Relaxed structures from a DFT study of these cases:
- (benzene)(1,3-cyclohexadiene)ruthenium adsorbed on amorphous MoO3 with 4.1 OH per nm² (a model of molybdenum's native oxide)
- the reaction Ru(C6H6)(chd) → C12H13Ru* + H* (by C-H scission; Ru(C6H6)(chd) = (benzene)(1,3-cyclohexadiene)ruthenium) on amorphous MoO3 with 4.1 OH per nm² (a model of molybdenum's native oxide)
- the reaction O-H* + Ru(C6H6)(chd) → O-Ru(C6H6)(chd·H)* (Ru(C6H6)(chd) = (benzene)(1,3-cyclohexadiene)ruthenium) on amorphous MoO3 with 4.1 OH per nm² (a model of molybdenum's native oxide)
- the reaction Ru(C6H6)(chd) → Ru(C6H6)* + chd (Ru(C6H6)(chd) = (benzene)(1,3-cyclohexadiene)ruthenium) on amorphous MoO3 with 4.1 OH per nm² (a model of molybdenum's native oxide)
- the reaction O-H* + Ru(C6H6)(chd) → O-Ru(chd)(C6H6·H)* (Ru(C6H6)(chd) = (benzene)(1,3-cyclohexadiene)ruthenium) on amorphous MoO3 with 4.1 OH per nm² (a model of molybdenum's native oxide)

They can include metastable forms and reference structures, such as a clean host or a free molecule. Learned potentials proposed many of the starting structures, and made any amorphous part.

A slab (C6H12Mo24O75Ru), relaxed in r2SCAN+rVV10 with the first 43 atoms held:
118
Lattice="13 0 0 -6.5 11.2583 0 0 0 35" pbc="T T F"
O -2.151 4.494 6
O -0.95 9.185 7.228
O 8.567 1.091 7.396
Mo -2.117 4.834 7.626
O -1.539 6.527 7.747
O 6.435 5.624 7.984
O 9.152 5.327 8.115
O -0.499 4.087 8.322
O 10.257 3.019 8.429
O 5.813 8.746 8.506
O 2.169 2.164 8.592
O 3.189 4.625 8.637
Mo -1.074 8.255 8.609
O 0.763 7.199 8.722
Mo 8.963 1.84 8.828
O 2.924 8.847 8.979
O 7.749 3.328 9.081
Mo 7.602 5.463 9.164
O -2.623 8.65 9.317
O 4.824 2.537 9.488
Mo 2.947 3.269 9.6
O 0.022 9.267 9.84
O 9.829 0.616 9.915
O -0.38 1.605 9.936
O 7.693 7.056 9.885
Mo 1.635 8.255 9.87
Mo -0.291 3.282 9.985
O -5.095 9.765 10.029
O 7.378 1.193 10.089
Mo 6.277 8.704 10.109
O -2.503 11.09 10.23
Mo 6.331 2.698 10.397
O 1.331 3.843 10.587
O 6.424 4.612 10.554
O -1.199 6.78 10.633
O 5.244 7.024 10.683
O 5.21 9.742 10.908
Mo -3.538 9.984 10.949
O 9.081 5.018 10.977
O -1.529 3.874 11.064
O 2.178 7.141 11.236
O 3.85 4.557 11.278
O 2.118 9.838 11.312
Mo 9.004 0.26 11.624
O 3.064 2.142 11.637
O 9.016 2.449 11.683
Mo 4.987 5.731 11.833
O 5.933 2.429 12.041
O -2.608 8.655 11.966
Mo 9.637 4.027 12.277
Mo -1.494 7.178 12.279
O 7.073 8.267 12.426
O -4.101 10.929 12.353
O 10.303 0.224 12.678
O 7.492 0.474 12.802
O 6.37 5.309 12.903
O -2.205 5.709 12.915
O 0.184 7.342 12.91
O 0.765 1.823 12.974
O 4.036 6.775 13.046
Mo 2.694 1.597 13.23
Mo 2.151 7.016 13.212
O 11.007 2.965 13.431
O 4.434 0.77 13.716
O 8.563 4.359 13.654
Mo 6.252 1.049 14.006
O 2.006 5.475 14.058
Mo -0.628 2.099 14.152
Mo 6.922 8.314 14.156
O 2.928 2.986 14.275
O 2.235 8.302 14.326
O -2.005 7.937 14.432
O 6.669 2.665 14.583
Mo 6.716 4.659 14.691
O 5.496 9.219 14.689
O -4.647 9.051 14.862
O 1.997 0.574 14.972
O 11.903 0.626 14.958
O 4.997 4.685 14.963
O 6.954 6.683 14.964
H 2.729 9.629 14.955
H -2.293 10.603 15.036
O 6.543 0.004 15.298
O -0.053 3.163 15.356
O 3.178 10.408 15.388
H -1.222 4.443 15.555
Ru 3.05 4.571 15.67
O -1.858 5.113 15.879
O -2.566 10.226 15.893
H 8.334 6.773 15.958
Mo -2.579 8.205 16.037
O 7.806 4.504 16.248
Mo 4.736 10.362 16.321
O -3.77 6.728 16.372
Mo -4.519 10.856 16.457
O 10.009 2.731 16.592
H 1.903 7.062 16.661
O 6.753 10.48 16.715
Mo 9.625 4.407 16.757
H 0.339 5.125 16.769
C 1.377 4.985 17.036
C 2.265 6.097 16.997
O -1.282 7.87 17.037
H 4.313 6.759 17.138
H 10.559 1.372 17.159
H 1.239 2.839 17.228
C 1.886 3.7 17.3
C 3.635 5.923 17.26
O 4.605 8.979 17.274
O -3.907 9.142 17.443
O 10.858 0.457 17.477
C 3.275 3.511 17.566
H 5.203 4.47 17.644
C 4.133 4.621 17.557
O 2.344 0.699 17.682
H 3.659 2.51 17.706
H -4.586 8.59 17.845
O 9.712 4.733 18.407

A slab (C6H12Mo24O75Ru, net moment 2 μB), relaxed in r2SCAN+rVV10 with the first 43 atoms held:
118
Lattice="13 0 0 -6.5 11.2583 0 0 0 35" pbc="T T F"
O -2.151 4.494 6
O -0.95 9.185 7.228
O 8.567 1.091 7.396
Mo -2.117 4.834 7.626
O -1.539 6.527 7.747
O 6.435 5.624 7.984
O 9.152 5.327 8.115
O -0.499 4.087 8.322
O 10.257 3.019 8.429
O 5.813 8.746 8.506
O 2.169 2.164 8.592
O 3.189 4.625 8.637
Mo -1.074 8.255 8.609
O 0.763 7.199 8.722
Mo 8.963 1.84 8.828
O 2.924 8.847 8.979
O 7.749 3.328 9.081
Mo 7.602 5.463 9.164
O -2.623 8.65 9.317
O 4.824 2.537 9.488
Mo 2.947 3.269 9.6
O 0.022 9.267 9.84
O 9.829 0.616 9.915
O -0.38 1.605 9.936
O 7.693 7.056 9.885
Mo 1.635 8.255 9.87
Mo -0.291 3.282 9.985
O -5.095 9.765 10.029
O 7.378 1.193 10.089
Mo 6.277 8.704 10.109
O -2.503 11.09 10.23
Mo 6.331 2.698 10.397
O 1.331 3.843 10.587
O 6.424 4.612 10.554
O -1.199 6.78 10.633
O 5.244 7.024 10.683
O 5.21 9.742 10.908
Mo -3.538 9.984 10.949
O 9.081 5.018 10.977
O -1.529 3.874 11.064
O 2.178 7.141 11.236
O 3.85 4.557 11.278
O 2.118 9.838 11.312
Mo 9.009 0.258 11.62
O 3.063 2.14 11.617
O 9.019 2.447 11.674
Mo 4.953 5.757 11.855
O 5.952 2.433 12.049
O -2.616 8.654 11.972
Mo 9.64 4.025 12.273
Mo -1.509 7.177 12.279
O 7.056 8.272 12.429
O -4.099 10.929 12.35
O 10.306 0.223 12.676
O 7.504 0.478 12.816
O 6.348 5.284 12.882
O -2.226 5.707 12.909
O 0.157 7.341 12.937
O 0.772 1.845 12.981
O 4.044 6.761 13.077
Mo 2.699 1.619 13.221
Mo 2.113 7.059 13.221
O 11.01 2.969 13.433
O 4.447 0.784 13.692
O 8.566 4.338 13.66
Mo 6.256 1.055 14.007
O 2.018 5.535 14.109
Mo -0.62 2.119 14.163
O 2.958 3.012 14.24
Mo 6.919 8.326 14.16
O 2.237 8.389 14.278
O -2.024 7.932 14.436
O 6.638 2.66 14.646
Mo 6.743 4.658 14.684
O 5.503 9.237 14.71
O 6.963 6.689 14.946
O -4.65 9.065 14.861
O 2.019 0.601 14.97
O 11.911 0.646 14.966
O 5.014 4.714 14.999
H 2.747 9.656 14.961
H -2.296 10.598 15.017
O 6.513 0.013 15.305
O -0.052 3.186 15.368
O 3.191 10.423 15.427
H -1.22 4.46 15.58
Ru 3.11 4.612 15.704
O -1.87 5.125 15.886
O -2.56 10.233 15.881
H 8.329 6.781 15.957
Mo -2.586 8.21 16.041
O 7.801 4.516 16.269
Mo 4.755 10.385 16.345
O -3.782 6.74 16.385
Mo -4.5 10.883 16.456
O 10.003 2.743 16.615
H 1.926 7.089 16.702
O 6.772 10.515 16.719
Mo 9.622 4.419 16.775
H 0.375 5.144 16.775
C 2.29 6.122 17.032
O -1.286 7.874 17.037
C 1.41 5.009 17.055
H 10.572 1.391 17.184
H 1.281 2.86 17.225
H 4.338 6.789 17.189
C 1.923 3.722 17.312
C 3.662 5.951 17.301
O 4.642 9.005 17.306
O -3.899 9.165 17.445
O 10.882 0.481 17.502
C 3.308 3.535 17.594
C 4.164 4.65 17.596
O 2.373 0.721 17.681
H 3.694 2.536 17.733
H 5.233 4.503 17.691
H -4.582 8.622 17.852
O 9.717 4.755 18.422

A slab (C6H12Mo24O75Ru, net moment 2 μB), relaxed in r2SCAN+rVV10 with the first 43 atoms held:
118
Lattice="13 0 0 -6.5 11.2583 0 0 0 35" pbc="T T F"
O -2.15 4.494 6
O -0.95 9.185 7.229
O 8.567 1.091 7.396
Mo -2.117 4.834 7.626
O -1.539 6.527 7.747
O 6.435 5.624 7.984
O 9.152 5.327 8.115
O -0.499 4.086 8.322
O 10.257 3.019 8.43
O 5.812 8.746 8.506
O 2.169 2.164 8.592
O 3.189 4.625 8.637
Mo -1.074 8.255 8.609
O 0.763 7.199 8.722
Mo 8.962 1.84 8.828
O 2.924 8.847 8.979
O 7.749 3.328 9.081
Mo 7.602 5.463 9.164
O -2.623 8.65 9.317
O 4.824 2.537 9.488
Mo 2.947 3.269 9.6
O 0.022 9.267 9.84
O 9.829 0.616 9.915
O -0.38 1.605 9.937
O 7.693 7.056 9.885
Mo 1.635 8.255 9.87
Mo -0.29 3.282 9.985
O -5.095 9.765 10.029
O 7.378 1.193 10.089
Mo 6.277 8.704 10.109
O -2.503 11.09 10.23
Mo 6.331 2.698 10.397
O 1.331 3.843 10.587
O 6.424 4.612 10.554
O -1.199 6.78 10.633
O 5.244 7.024 10.683
O 5.21 9.742 10.908
Mo -3.538 9.984 10.949
O 9.081 5.018 10.977
O -1.529 3.874 11.064
O 2.178 7.141 11.236
O 3.85 4.557 11.278
O 2.118 9.838 11.312
Mo 9.014 0.25 11.613
O 3.087 2.157 11.651
O 9.053 2.466 11.68
Mo 4.916 5.767 11.879
O -2.706 8.597 11.971
O 5.979 2.436 12.052
Mo 9.692 4.03 12.256
Mo -1.512 7.218 12.263
O 7.116 8.226 12.388
O -4.069 10.939 12.35
O 10.32 0.226 12.655
O 7.521 0.462 12.797
O 0.146 7.708 12.775
O 6.227 5.227 12.948
O -2.119 5.707 12.922
O 0.795 1.905 13.016
O 3.897 6.648 13.125
Mo 1.974 7.031 13.204
Mo 2.74 1.636 13.261
O 11.039 2.984 13.454
O 8.617 4.387 13.631
O 4.507 0.845 13.754
O 1.466 5.542 13.818
Mo 6.322 1.042 14.038
Mo 7.003 8.288 14.122
Mo -0.604 2.097 14.185
O 3.029 3.04 14.318
O -1.961 7.946 14.44
O 2.128 8.147 14.504
O 5.551 9.148 14.628
O 6.81 2.616 14.656
Mo 6.908 4.64 14.735
O -4.591 9.076 14.815
O 11.909 0.571 14.894
O 7.085 6.655 14.932
O 2.032 0.608 14.971
H 2.706 9.498 14.975
H -2.253 10.65 15.056
O 5.235 4.547 15.249
O 3.195 10.318 15.288
O 0.071 11.227 15.311
O -0.053 3.081 15.464
H -1.104 4.425 15.651
Ru 3.46 4.231 15.935
O -1.736 5.116 15.945
O -2.539 10.26 15.901
H 8.455 6.763 15.979
Mo -2.507 8.239 16.052
Mo 4.74 10.306 16.244
O 7.993 4.493 16.305
O -3.66 6.744 16.411
Mo -4.513 10.854 16.439
H 0.625 5.093 16.499
H 2.308 6.917 16.478
O 6.766 10.441 16.65
O 10.166 2.738 16.759
Mo 9.78 4.418 16.871
C 1.59 4.923 16.949
C 2.544 5.967 16.941
O -1.197 7.937 17.041
H 10.613 1.319 17.187
O 4.62 8.905 17.169
O 10.858 0.364 17.434
H 1.233 2.833 17.37
C 1.933 3.65 17.446
H 4.585 6.516 17.375
O -3.879 9.146 17.422
C 3.836 5.74 17.467
O 2.298 0.664 17.702
H -4.544 8.577 17.824
C 3.24 3.408 17.941
C 4.184 4.464 17.964
H 3.518 2.412 18.252
H 5.209 4.263 18.253
O 9.848 4.812 18.508

A slab (C12H20Mo24O75Ru), relaxed in r2SCAN+rVV10 with the first 43 atoms held:
132
Lattice="13 0 0 -6.5 11.2583 0 0 0 35" pbc="T T F"
O -2.151 4.494 6
O -0.95 9.185 7.228
O 8.567 1.091 7.396
Mo -2.117 4.834 7.626
O -1.539 6.527 7.747
O 6.435 5.624 7.984
O 9.152 5.327 8.115
O -0.499 4.087 8.322
O 10.257 3.019 8.429
O 5.813 8.746 8.506
O 2.169 2.164 8.592
O 3.189 4.625 8.637
Mo -1.074 8.255 8.609
O 0.763 7.199 8.722
Mo 8.963 1.84 8.828
O 2.924 8.847 8.979
O 7.749 3.328 9.081
Mo 7.602 5.463 9.164
O -2.623 8.65 9.317
O 4.824 2.537 9.488
Mo 2.947 3.269 9.6
O 0.022 9.267 9.84
O 9.829 0.616 9.915
O -0.38 1.605 9.936
O 7.693 7.056 9.885
Mo 1.635 8.255 9.87
Mo -0.291 3.282 9.985
O -5.095 9.765 10.029
O 7.378 1.193 10.089
Mo 6.277 8.704 10.109
O -2.503 11.09 10.23
Mo 6.331 2.698 10.397
O 1.331 3.843 10.587
O 6.424 4.612 10.554
O -1.199 6.78 10.633
O 5.244 7.024 10.683
O 5.21 9.742 10.908
Mo -3.538 9.984 10.949
O 9.081 5.018 10.977
O -1.529 3.874 11.064
O 2.178 7.141 11.236
O 3.85 4.557 11.278
O 2.118 9.838 11.312
O 3.016 2.051 11.446
Mo 9.023 0.251 11.624
O 9.073 2.453 11.709
Mo 4.906 5.763 11.883
O -2.7 8.597 11.978
O 5.966 2.45 12.056
Mo 9.674 4.042 12.282
Mo -1.504 7.233 12.257
O 7.191 8.274 12.321
O -4.088 10.901 12.349
O 10.315 0.198 12.677
O 7.528 0.516 12.837
O 0.163 7.737 12.765
O -2.132 5.745 12.938
Mo 2.728 1.696 13.129
O 0.829 2.021 13.065
O 6.136 5.128 13.079
O 3.916 6.66 13.077
Mo 1.947 7.049 13.216
O 11.096 3.08 13.507
O 4.562 0.733 13.592
O 8.624 4.405 13.629
O 1.469 5.559 13.838
O 3.318 3.082 13.874
Mo 6.276 1.184 13.969
Mo 7.096 8.409 14.055
Mo -0.549 2.257 14.301
O -1.857 8.002 14.432
O 2.198 8.156 14.491
O 5.704 9.337 14.514
O 6.551 2.87 14.621
O 7.119 6.742 14.831
O -4.477 9.143 14.78
O 2.179 0.748 14.897
Mo 6.701 4.769 14.897
H -2.206 10.706 14.92
O 11.954 0.745 15.018
H 2.89 9.528 15.065
O 6.567 0.248 15.33
O 0.044 3.262 15.547
O 3.267 10.348 15.471
O 5.27 4.945 15.724
H -0.844 4.735 15.82
O -2.421 10.355 15.809
H 8.473 6.883 15.852
O -1.558 5.374 16.043
Mo -2.46 8.355 16.004
O 7.946 4.666 16.224
O -3.656 6.845 16.315
O 10.155 3.014 16.443
Mo 4.886 10.381 16.353
Mo -4.338 11.044 16.404
Mo 9.857 4.656 16.729
O -6.054 10.706 16.681
H 8.894 0.929 17.026
O -1.201 8.081 17.064
O 5.021 8.855 17.068
O -3.819 9.287 17.382
H 1.071 10.196 17.411
O 2.58 0.878 17.613
H 7.347 1.496 17.577
O 10.956 0.168 17.677
H -4.561 8.747 17.673
C 8.236 0.938 17.894
H 0.39 2.049 17.925
C 1.316 10.78 18.298
O 9.876 4.849 18.413
H 3.133 9.587 18.543
H -0.976 3.927 18.8
C -0.033 1.988 18.919
H 0.398 10.862 18.89
C 8.841 1.691 19.057
H 8.703 2.767 19.076
C 2.352 10.042 19.152
H 0.763 0 19.286
C -0.826 3.035 19.389
Ru 10.944 1.108 19.493
C 0.174 0.807 19.697
H 1.86 9.203 19.658
C 2.929 10.943 20.222
C 8.985 1.034 20.303
C -1.526 2.858 20.614
H 10.769 3.613 20.941
C 12.587 0.681 20.962
H 8.944 1.572 21.244
H 3.223 10.461 21.151
C 11.707 1.702 21.415
H 6.244 11.048 21.554
H 11.177 1.579 22.351

A slab (C12H20Mo24O75Ru), relaxed in r2SCAN+rVV10 with the first 43 atoms held:
132
Lattice="13 0 0 -6.5 11.2583 0 0 0 35" pbc="T T F"
O -2.15 4.494 6
O -0.95 9.185 7.229
O 8.567 1.091 7.396
Mo -2.117 4.834 7.626
O -1.539 6.527 7.747
O 6.435 5.624 7.984
O 9.152 5.327 8.115
O -0.499 4.086 8.322
O 10.257 3.019 8.43
O 5.812 8.746 8.506
O 2.169 2.164 8.592
O 3.189 4.625 8.637
Mo -1.074 8.255 8.609
O 0.763 7.199 8.722
Mo 8.962 1.84 8.828
O 2.924 8.847 8.979
O 7.749 3.328 9.081
Mo 7.602 5.463 9.164
O -2.623 8.65 9.317
O 4.824 2.537 9.488
Mo 2.947 3.269 9.6
O 0.022 9.267 9.84
O 9.829 0.616 9.915
O -0.38 1.605 9.937
O 7.693 7.056 9.885
Mo 1.635 8.255 9.87
Mo -0.29 3.282 9.985
O -5.095 9.765 10.029
O 7.378 1.193 10.089
Mo 6.277 8.704 10.109
O -2.503 11.09 10.23
Mo 6.331 2.698 10.397
O 1.331 3.843 10.587
O 6.424 4.612 10.554
O -1.199 6.78 10.633
O 5.244 7.024 10.683
O 5.21 9.742 10.908
Mo -3.538 9.984 10.949
O 9.081 5.018 10.977
O -1.529 3.874 11.064
O 2.178 7.141 11.236
O 3.85 4.557 11.278
O 2.118 9.838 11.312
O 3.017 2.051 11.446
Mo 9.025 0.25 11.625
O 9.072 2.454 11.711
Mo 4.906 5.763 11.883
O -2.7 8.597 11.977
O 5.967 2.449 12.056
Mo 9.673 4.043 12.283
Mo -1.503 7.234 12.257
O 7.189 8.275 12.322
O -4.087 10.901 12.349
O 10.317 0.197 12.678
O 7.529 0.516 12.837
O 0.164 7.739 12.764
O -2.131 5.747 12.938
Mo 2.729 1.696 13.128
O 0.83 2.022 13.065
O 6.135 5.128 13.079
O 3.917 6.66 13.077
Mo 1.948 7.052 13.216
O 11.097 3.081 13.507
O 4.563 0.733 13.593
O 8.624 4.408 13.629
O 1.47 5.564 13.842
O 3.319 3.082 13.873
Mo 6.277 1.184 13.969
Mo 7.095 8.41 14.057
Mo -0.547 2.259 14.301
O -1.856 8.005 14.431
O 2.2 8.162 14.488
O 5.703 9.338 14.517
O 6.553 2.871 14.621
O 7.119 6.742 14.831
O -4.477 9.144 14.78
O 2.179 0.749 14.897
Mo 6.702 4.769 14.897
H -2.206 10.707 14.919
O 11.956 0.746 15.019
H 2.892 9.532 15.067
O 6.568 0.249 15.331
O 0.046 3.264 15.547
O 3.268 10.351 15.475
O 5.27 4.945 15.724
H -0.842 4.739 15.814
O -2.42 10.356 15.808
H 8.472 6.885 15.851
O -1.557 5.378 16.036
Mo -2.459 8.357 16.004
O 7.947 4.666 16.223
O -3.656 6.847 16.313
O 10.158 3.017 16.441
Mo 4.887 10.385 16.357
Mo -4.337 11.046 16.404
Mo 9.859 4.659 16.725
O -6.053 10.709 16.684
H 8.898 0.935 17.025
O -1.2 8.082 17.063
O 5.023 8.86 17.074
O -3.818 9.289 17.382
H 1.071 10.205 17.419
O 2.584 0.88 17.612
H 7.351 1.506 17.574
O 10.959 0.175 17.679
H -4.56 8.748 17.673
C 8.24 0.948 17.893
H 0.401 2.044 17.922
C 1.318 10.793 18.303
O 9.881 4.853 18.409
H 3.134 9.6 18.551
H -0.96 3.932 18.779
C -0.025 1.991 18.915
H 0.4 10.878 18.896
C 8.845 1.705 19.053
H 8.708 2.782 19.069
C 2.353 10.057 19.159
H 0.764 0.002 19.299
C -0.815 3.044 19.376
Ru 10.948 1.121 19.492
C 0.177 0.815 19.702
H 1.862 9.22 19.668
C 2.932 10.961 20.226
C 8.989 1.052 20.302
C -1.519 2.879 20.601
H 10.779 3.639 20.92
C 12.586 0.701 20.967
H 8.948 1.595 21.241
H 3.225 10.482 21.157
C 11.71 1.728 21.411
H 6.237 11.071 21.566
H 11.178 1.615 22.347

A slab (C12H20Mo24O75Ru), relaxed in r2SCAN+rVV10 with the first 43 atoms held:
132
Lattice="13 0 0 -6.5 11.2583 0 0 0 35" pbc="T T F"
O -2.151 4.494 6
O -0.95 9.185 7.228
O 8.567 1.091 7.396
Mo -2.117 4.834 7.626
O -1.539 6.527 7.747
O 6.435 5.624 7.984
O 9.152 5.327 8.115
O -0.499 4.087 8.322
O 10.257 3.019 8.429
O 5.813 8.746 8.506
O 2.169 2.164 8.592
O 3.189 4.625 8.637
Mo -1.074 8.255 8.609
O 0.763 7.199 8.722
Mo 8.963 1.84 8.828
O 2.924 8.847 8.979
O 7.749 3.328 9.081
Mo 7.602 5.463 9.164
O -2.623 8.65 9.317
O 4.824 2.537 9.488
Mo 2.947 3.269 9.6
O 0.022 9.267 9.84
O 9.829 0.616 9.915
O -0.38 1.605 9.936
O 7.693 7.056 9.885
Mo 1.635 8.255 9.87
Mo -0.291 3.282 9.985
O -5.095 9.765 10.029
O 7.378 1.193 10.089
Mo 6.277 8.704 10.109
O -2.503 11.09 10.23
Mo 6.331 2.698 10.397
O 1.331 3.843 10.587
O 6.424 4.612 10.554
O -1.199 6.78 10.633
O 5.244 7.024 10.683
O 5.21 9.742 10.908
Mo -3.538 9.984 10.949
O 9.081 5.018 10.977
O -1.529 3.874 11.064
O 2.178 7.141 11.236
O 3.85 4.557 11.278
O 2.118 9.838 11.312
O 3.014 2.05 11.451
Mo 9.022 0.252 11.625
O 9.064 2.454 11.709
Mo 4.904 5.764 11.882
O -2.698 8.598 11.978
O 5.965 2.447 12.055
Mo 9.671 4.041 12.284
Mo -1.503 7.233 12.257
O 7.21 8.271 12.309
O -4.086 10.9 12.351
O 10.317 0.201 12.675
O 7.526 0.514 12.842
O 0.164 7.741 12.764
O -2.131 5.747 12.939
Mo 2.721 1.692 13.133
O 0.826 2.013 13.075
O 6.139 5.134 13.075
O 3.917 6.662 13.076
Mo 1.948 7.058 13.215
O 11.088 3.073 13.499
O 4.566 0.731 13.601
O 8.626 4.411 13.631
O 1.474 5.574 13.849
O 3.315 3.075 13.88
Mo 6.277 1.192 13.97
Mo 7.111 8.412 14.043
Mo -0.554 2.268 14.311
O -1.851 8.004 14.434
O 2.207 8.175 14.482
O 5.724 9.348 14.484
O 6.552 2.883 14.611
O 7.115 6.746 14.829
O -4.459 9.135 14.777
O 2.18 0.74 14.907
Mo 6.693 4.781 14.895
H -2.209 10.714 14.931
H 2.936 9.546 15.009
O 11.955 0.772 15.064
O 6.58 0.28 15.348
O 3.307 10.366 15.418
O 0.037 3.302 15.528
O 5.258 4.95 15.717
O -2.418 10.36 15.82
H -0.84 4.751 15.853
H 8.468 6.89 15.861
Mo -2.458 8.356 16.005
O -1.561 5.388 16.069
O 7.934 4.672 16.227
O -3.657 6.844 16.316
O 10.135 3.022 16.409
Mo 4.893 10.364 16.369
Mo -4.346 11.032 16.41
Mo 9.847 4.663 16.726
O -6.065 10.654 16.657
O 4.983 8.808 17.02
H 8.323 1.59 17.072
O -1.196 8.094 17.064
H 1.827 10.407 17.169
O -3.809 9.283 17.387
O 2.549 0.864 17.622
O 10.911 0.08 17.724
H -4.543 8.747 17.705
C 8.182 1.096 18.025
H -0.026 1.489 17.976
H 0.306 10.673 17.992
C 1.386 10.877 18.045
O 9.838 4.814 18.414
H -1.559 3.257 18.765
C -0.09 1.635 19.053
H 8.091 2.948 19.126
H 6.658 10.736 19.089
C 8.07 1.864 19.17
H 0.757 2.278 19.312
C 2.022 10.357 19.305
C -1.357 2.38 19.363
H 2.34 9.322 19.352
Ru 10.022 0.783 19.477
C -0.007 0.291 19.796
C 8.145 1.216 20.445
H 0.849 0.279 20.481
C 1.864 11.064 20.5
C 11.739 0.014 20.591
C 11.046 2.324 20.628
H 10.438 3.136 21.011
H 5.142 10.27 20.999
C 11.099 1.061 21.297
H 8.075 1.797 21.356
H 2.055 10.598 21.461
H 10.565 0.902 22.227

A slab (C12H20Mo24O75Ru), relaxed in r2SCAN+rVV10 with the first 43 atoms held:
132
Lattice="13 0 0 -6.5 11.2583 0 0 0 35" pbc="T T F"
O -2.151 4.494 6
O -0.95 9.185 7.228
O 8.567 1.091 7.396
Mo -2.117 4.834 7.626
O -1.539 6.527 7.747
O 6.435 5.624 7.984
O 9.152 5.327 8.115
O -0.499 4.087 8.322
O 10.257 3.019 8.429
O 5.813 8.746 8.506
O 2.169 2.164 8.592
O 3.189 4.625 8.637
Mo -1.074 8.255 8.609
O 0.763 7.199 8.722
Mo 8.963 1.84 8.828
O 2.924 8.847 8.979
O 7.749 3.328 9.081
Mo 7.602 5.463 9.164
O -2.623 8.65 9.317
O 4.824 2.537 9.488
Mo 2.947 3.269 9.6
O 0.022 9.267 9.84
O 9.829 0.616 9.915
O -0.38 1.605 9.936
O 7.693 7.056 9.885
Mo 1.635 8.255 9.87
Mo -0.291 3.282 9.985
O -5.095 9.765 10.029
O 7.378 1.193 10.089
Mo 6.277 8.704 10.109
O -2.503 11.09 10.23
Mo 6.331 2.698 10.397
O 1.331 3.843 10.587
O 6.424 4.612 10.554
O -1.199 6.78 10.633
O 5.244 7.024 10.683
O 5.21 9.742 10.908
Mo -3.538 9.984 10.949
O 9.081 5.018 10.977
O -1.529 3.874 11.064
O 2.178 7.141 11.236
O 3.85 4.557 11.278
O 2.118 9.838 11.312
O 3.041 2.055 11.456
Mo 9.007 0.254 11.604
O 9.105 2.439 11.685
Mo 4.935 5.741 11.878
O 5.964 2.413 12.047
O -2.669 8.62 11.992
Mo 9.676 4.039 12.27
Mo -1.498 7.234 12.265
O -4.101 10.893 12.346
O 7.191 8.242 12.391
O 10.273 0.179 12.727
O 7.549 0.498 12.811
O 0.166 7.671 12.846
O -2.166 5.759 12.938
O 0.827 1.997 13.003
Mo 2.769 1.687 13.135
O 3.847 6.652 13.068
Mo 1.944 6.842 13.142
O 6.119 5.184 13.151
O 1.431 5.275 13.359
O 11.121 3.12 13.515
O 4.505 0.741 13.637
O 8.598 4.357 13.595
O 3.259 3.1 13.902
Mo 6.279 1.127 13.982
Mo 7.112 8.337 14.121
Mo -0.501 2.286 14.239
H 3.444 10.616 14.171
O -1.889 8.025 14.497
O 6.598 2.749 14.618
O 5.702 9.274 14.651
O 2.088 7.844 14.777
O -4.474 9.108 14.83
O 2.104 0.75 14.921
O 11.936 0.758 14.938
Mo 6.757 4.713 14.912
O 7.154 6.713 14.93
H 2.881 9.336 14.985
H -2.258 10.772 14.979
O 3.287 10.241 15.071
O 6.549 0.095 15.291
O 0.128 3.272 15.48
H 3.293 5.912 15.63
H 0.544 6.945 15.795
H -0.88 4.657 15.874
O 5.393 4.76 15.868
O -2.497 10.414 15.862
H 8.503 6.815 15.974
C 1.597 7.189 15.989
H 1.865 5.02 16.122
O -1.581 5.304 16.103
Mo -2.524 8.376 16.058
O 8.161 4.549 16.225
Mo 5.029 10.458 16.232
C 2.43 5.943 16.298
Mo -4.369 11.088 16.449
O -3.641 6.872 16.461
O -6.137 10.654 16.717
O 10.343 2.856 16.77
Mo 9.891 4.527 16.893
H 1.305 9.163 16.926
H 10.585 1.407 17.109
O -1.267 8.153 17.139
C 1.665 8.159 17.144
O 4.571 9.035 17.175
O 10.724 0.412 17.317
O -3.873 9.352 17.444
O 2.45 0.968 17.631
C 2.928 5.99 17.722
H -4.618 8.809 17.725
H 3.649 5.217 17.974
Ru 3.456 7.952 18.266
O 9.826 4.881 18.543
C 1.369 7.638 18.451
C 2.034 6.431 18.759
H 0.762 8.169 19.175
H 6.979 7.138 19.432
H 7.433 9.584 19.498
H 1.994 5.992 19.749
C 6.189 7.838 19.685
C 6.442 9.203 19.713
C 4.925 7.335 20.045
C 5.419 10.099 20.042
H 5.612 11.165 20.031
H 4.793 6.268 20.181
C 3.901 8.241 20.429
C 4.163 9.634 20.396
H 3.388 10.329 20.691
H 3.019 7.879 20.943
